Relaxed structures: Pn-3m SiC2N4(100) on I4/mmm Ca4P2O(001)

1 cell of SiC2N4(100) on 2 of Ca4P2O(001), with [001] along [1-10]; the film is strained by −4.5% and −4.5% in the plane and +2.2% along its normal. The learned potential PET-MAD placed the film on the substrate, for up to three pairs of terminations. DFT then relaxed up to 6 Å on each side of the interface, with the rest of the substrate held and the rest of the film rigid, and the same atoms of each slab alone.

The interface (12 C, 24 Ca, 24 N, 6 O, 12 P and 6 Si atoms), relaxed in r2SCAN+rVV10:
84
Lattice="4.4829 4.4829 0 -4.4829 4.4829 0 0 0 53.76" pbc="T T F"
Ca 0.003 0.005 7.04
Ca 0.003 4.488 7.04
P 2.236 2.239 7.489
P 2.236 6.722 7.489
O -0.001 4.481 9.509
O 4.482 4.481 9.509
Ca -0.003 2.241 9.553
Ca -2.244 4.482 9.55
Ca 2.239 4.482 9.55
Ca -0.003 6.724 9.553
P -2.241 2.241 11.61
P 2.241 2.241 11.61
Ca 0 0 12.169
Ca 0 4.483 12.169
Ca -2.241 2.241 14.472
Ca 2.241 2.241 14.472
P 0 0 15.032
P 0 4.483 15.032
O -2.241 2.241 17.073
Ca 0 2.241 17.073
O 2.241 2.241 17.073
Ca -2.241 4.483 17.073
Ca 2.241 4.483 17.073
Ca 0 6.724 17.073
P 0 0 19.114
P 0 4.483 19.114
Ca -2.241 2.241 19.673
Ca 2.241 2.241 19.673
Ca 0 0 21.976
Ca 0 4.483 21.976
P -2.241 2.241 22.536
P 2.241 2.241 22.536
O 4.47 4.482 24.442
Ca -0.054 2.24 24.549
Ca -2.246 4.451 24.497
O 0.014 4.478 24.511
Ca 2.247 4.546 24.569
Ca 0.054 6.734 24.573
P -2.24 2.28 26.545
P -2.247 6.643 26.501
Ca -0.102 4.535 27.217
Ca 0.084 0.162 27.363
N -2.168 5.619 28.108
C -2.209 6.4 29.094
N 3.518 5.026 29.636
Si 1.782 4.49 29.668
N 2.18 2.721 29.969
C -0.163 0.494 30.576
N 1.149 4.946 31.253
N -3.811 4.959 31.425
C 0.011 4.736 31.626
N -1.118 4.472 31.975
Si -2.633 4.78 32.636
N -2.525 6.195 33.539
N -3.183 3.475 33.555
C 1.629 2.589 34.287
C 1.636 7.063 34.3
N 1.274 3.47 35.044
N 1.944 6.166 35.035
Si 1.621 4.82 35.997
N 2.983 4.473 36.934
N 0.28 5.157 36.962
C -0.628 4.827 37.696
C 3.864 4.823 37.685
N 0.252 0.686 38.445
N -1.527 4.487 38.421
Si -2.868 4.831 39.387
N -3.183 3.475 40.342
N -2.525 6.195 40.326
C 1.629 2.589 41.074
C 1.636 7.063 41.087
N 1.274 3.47 41.831
N 1.944 6.166 41.821
Si 1.666 4.801 42.76
N 3.075 4.529 43.648
N 0.345 5.12 43.764
C 4.134 4.183 44.048
N -3.712 3.825 44.371
C -0.447 4.772 44.611
N -1.231 4.464 45.506
Si -2.604 3.502 45.575
N 1.951 6.531 46.322
C -1.371 1.481 46.542
N -0.347 0.909 46.699

The strained slab of Pn-3m SiC2N4(100) alone (12 C, 24 N and 6 Si atoms), relaxed in r2SCAN+rVV10:
42
Lattice="4.4829 4.4829 0 -4.4829 4.4829 0 0 0 30.72" pbc="T T F"
N 0.148 6.12 6.531
C -0.776 6.864 6.584
N 2.681 3.137 6.681
Si 1.697 4.258 7.318
N 0.272 3.629 7.926
N 2.443 5.444 8.271
C -0.69 4.117 8.492
C 3.562 5.28 8.742
N -1.657 4.528 9.059
N 0.159 0.687 9.234
Si -2.935 4.82 10.105
N -2.567 6.179 11.038
N -3.224 3.459 11.054
C 1.588 2.573 11.785
C 1.594 7.047 11.798
N 1.233 3.453 12.542
N 1.903 6.15 12.533
Si 1.58 4.804 13.495
N 2.942 4.457 14.433
N 0.238 5.14 14.461
C -0.669 4.811 15.194
C 3.823 4.807 15.184
N 0.21 0.67 15.944
N -1.568 4.471 15.92
Si -2.909 4.815 16.885
N -3.224 3.459 17.841
N -2.567 6.179 17.825
C 1.588 2.573 18.572
C 1.594 7.047 18.585
N 1.233 3.453 19.329
N 1.903 6.15 19.32
Si 1.625 4.785 20.258
N 3.034 4.513 21.146
N 0.304 5.104 21.262
C 4.092 4.167 21.547
N -3.754 3.809 21.869
C -0.488 4.755 22.11
N -1.272 4.448 23.005
Si -2.646 3.486 23.073
N 1.91 6.515 23.82
C -1.413 1.465 24.04
N -0.388 0.893 24.197
